Relaxed surfaces of N2TiTa (P63/mmc)

Miller indices refer to the conventional cell with roughly a = 3.0 Å, c = 10.6 Å. A slab's termination, or an adsorbate's site, needn't be the most stable one. Unless it was free, the lattice is the bulk crystal's, which may come from another functional.

A (10-10) slab (16 N, 8 Ta and 8 Ti atoms), relaxed in r2SCAN:
32
Lattice="2.9836 0 0 0 10.4468 0 0 0 26.0968" pbc="T T F"
Ta 1.492 2.612 7.706
N 0 1.241 8.343
N 0 3.982 8.343
Ti 1.492 0.07 9.306
Ti 1.492 5.154 9.306
N 0 6.453 9.975
N 0 9.217 9.975
Ta 0 2.612 10.148
Ta 1.492 7.835 10.755
N 1.492 1.255 10.948
N 1.492 3.968 10.948
Ti 0 5.241 11.797
Ti 0 10.429 11.797
N 1.492 6.502 12.565
N 1.492 9.168 12.565
Ta 1.492 2.612 12.717
Ta 0 7.835 13.38
N 0 1.279 13.532
N 0 3.945 13.532
Ti 1.492 0.017 14.299
Ti 1.492 5.206 14.299
N 0 6.478 15.149
N 0 9.192 15.149
Ta 0 2.612 15.342
Ta 1.492 7.835 15.948
N 1.492 1.229 16.122
N 1.492 3.994 16.122
Ti 0 5.293 16.79
Ti 0 10.377 16.79
N 1.492 6.465 17.754
N 1.492 9.206 17.754
Ta 0 7.835 18.391

A (10-11) slab (40 N, 20 Ta and 20 Ti atoms, net moment 1.9 μB), relaxed in r2SCAN:
80
Lattice="5.9672 0 0 1.4918 10.7616 0 0 0 27.4415" pbc="T T F"
Ti 5.971 5.16 7.695
Ta 1.489 2.264 7.867
Ta 4.474 2.261 7.865
N 2.982 0.748 8.161
N 5.967 0.763 8.152
N 1.416 6.11 8.588
N 4.554 6.108 8.59
N 2.983 3.365 8.846
N 5.966 3.428 8.84
Ti 2.992 10.175 8.85
Ti 5.963 10.191 8.835
N 1.502 8.768 9.221
N 4.467 8.766 9.211
Ta 2.985 7.166 9.625
Ta 5.968 7.278 9.708
Ti 1.517 4.453 9.831
Ti 4.449 4.453 9.826
Ta 2.983 1.662 10.272
Ta 5.967 1.723 10.25
N 1.476 0.171 10.723
N 4.491 0.169 10.718
N 2.985 5.462 11.035
N 5.967 5.437 11.061
Ti 1.495 9.48 11.244
Ti 4.473 9.495 11.243
N 1.483 2.816 11.363
N 4.483 2.815 11.362
N 2.986 8.069 11.708
N 5.967 8.063 11.739
Ta 1.496 6.559 12.2
Ta 4.474 6.563 12.196
Ti 2.985 3.839 12.402
Ti 5.965 3.823 12.457
Ta 1.492 1.082 12.742
Ta 4.475 1.085 12.744
N 1.493 10.34 13.231
N 4.474 10.341 13.236
N 1.494 4.828 13.569
N 4.473 4.825 13.576
Ti 2.986 8.9 13.747
Ti 5.964 8.9 13.695
N 2.986 2.214 13.865
N 5.965 2.211 13.872
N 1.49 7.46 14.211
N 4.477 7.46 14.205
Ta 2.984 5.955 14.698
Ta 5.967 5.957 14.7
Ti 1.494 3.216 14.984
Ti 4.474 3.2 15.039
Ta 2.985 0.476 15.245
Ta 5.963 0.48 15.242
N 2.984 9.738 15.702
N 5.965 9.731 15.733
N 2.976 4.224 16.079
N 5.976 4.223 16.078
Ti 1.489 8.321 16.197
Ti 4.478 8.306 16.198
N 1.492 1.602 16.38
N 4.474 1.577 16.407
N 2.968 6.87 16.724
N 5.983 6.868 16.718
Ta 1.492 5.316 17.191
Ta 4.476 5.377 17.169
Ti 3.01 2.587 17.616
Ti 5.943 2.586 17.61
Ta 2.983 10.522 17.734
Ta 5.966 10.635 17.817
N 1.482 9.033 18.22
N 4.484 9.034 18.231
N 1.493 3.611 18.602
N 4.476 3.674 18.596
Ti 2.988 7.61 18.606
Ti 5.959 7.626 18.592
N 2.906 0.931 18.851
N 6.043 0.929 18.853
N 1.492 6.276 19.289
N 4.477 6.291 19.28
Ta 2.985 4.778 19.576
Ta 5.97 4.775 19.575
Ti 1.488 1.879 19.746

A (20-21) slab (36 N, 18 Ta and 18 Ti atoms, net moment 1.6 μB), relaxed in r2SCAN with the first 30 atoms held:
72
Lattice="2.9836 0 0 1.4918 21.0527 0 0 0 28.1967" pbc="T T F"
N 2.984 16.378 11.772
Ti 2.984 4.55 12.044
N 1.492 11.088 11.985
N 2.984 19.064 12.104
N 1.492 13.774 12.317
Ta 1.492 1.852 12.579
Ti 2.984 9.734 12.686
Ta 1.492 17.615 12.792
N 1.492 5.693 13.054
N 2.984 0.403 13.267
Ti 2.984 14.917 13.327
N 1.492 8.379 13.386
N 2.984 3.089 13.6
Ta 1.492 12.22 13.861
Ti 2.984 20.101 13.968
Ta 2.984 6.93 14.075
N 1.492 16.061 14.336
N 2.984 10.771 14.55
Ti 1.492 4.232 14.609
N 1.492 18.747 14.668
N 2.984 13.457 14.882
Ta 2.984 1.535 15.143
Ti 1.492 9.416 15.25
Ta 2.984 17.298 15.357
N 2.984 5.376 15.618
N 1.492 0.086 15.832
Ti 1.492 14.6 15.891
N 2.984 8.062 15.95
N 1.492 2.772 16.164
Ta 2.984 11.903 16.425
Ta 1.492 2.453 7.666
N 2.984 1.002 8.133
N 2.984 3.736 8.472
Ta 1.492 12.817 8.931
Ti 2.984 20.721 8.938
N 2.984 11.37 9.417
N 1.492 19.329 9.375
Ti 1.492 4.793 9.574
N 2.984 14.107 9.706
Ta 2.984 2.147 10.07
Ti 1.492 10.076 10.235
Ta 2.984 18.04 10.279
N 2.984 5.985 10.437
Ti 1.492 15.294 10.622
N 1.492 0.7 10.705
N 2.984 8.717 10.782
N 1.492 3.411 11.038
Ti 1.492 20.369 11.334
Ta 1.492 7.251 11.429
Ta 2.984 12.543 11.353
Ta 1.492 6.614 16.593
Ti 1.492 19.814 16.554
N 2.984 15.738 16.892
N 1.492 10.412 17.119
Ti 2.984 3.882 17.165
N 2.984 18.445 17.227
N 1.492 13.153 17.456
Ti 2.984 9.048 17.721
Ta 1.492 1.207 17.79
Ta 1.492 16.988 17.865
N 1.492 5.066 18.1
Ti 2.984 14.334 18.343
N 1.492 20.812 18.453
N 1.492 7.773 18.568
N 2.984 2.491 18.704
Ti 2.984 19.429 18.991
Ta 2.984 6.28 19.065
N 1.492 15.392 19.455
Ti 1.492 3.846 19.702
N 1.492 18.13 19.804
Ta 2.984 16.682 20.266
N 2.984 4.76 20.473

A (10-12) slab (20 N, 10 Ta and 10 Ti atoms), relaxed in r2SCAN:
40
Lattice="2.9836 0 0 0 11.6551 0 0 0 26.824" pbc="T T F"
N 0 2.667 7.642
Ta 0 0.813 8.534
N 1.492 10.901 8.521
Ti 1.492 3.43 8.568
N 1.492 7.897 8.844
Ti 0 9.356 8.87
Ta 0 6.36 9.283
N 1.492 1.684 9.8
N 0 4.302 10.055
Ta 1.492 11.329 10.751
N 0 9.729 10.873
Ti 0 2.462 11.039
Ti 1.492 8.189 11.013
N 0 6.687 11.349
Ta 1.492 5.081 11.485
N 0 0.534 12.093
N 1.492 3.126 12.423
Ta 0 10.173 13.03
N 1.492 8.59 13.189
Ti 1.492 1.245 13.412
Ti 0 7.072 13.412
N 1.492 5.554 13.635
Ta 0 3.972 13.794
N 1.492 11.019 14.401
N 0 1.955 14.73
Ta 1.492 9.064 15.339
N 0 7.458 15.475
Ti 0 0.028 15.785
Ti 1.492 5.956 15.811
N 0 4.415 15.951
Ta 1.492 2.816 16.073
N 0 9.842 16.769
N 1.492 0.806 17.024
Ta 0 7.785 17.541
Ti 0 4.789 17.954
N 1.492 6.248 17.98
Ta 0 1.677 18.29
N 1.492 3.243 18.303
Ti 1.492 10.714 18.256
N 0 11.478 19.182
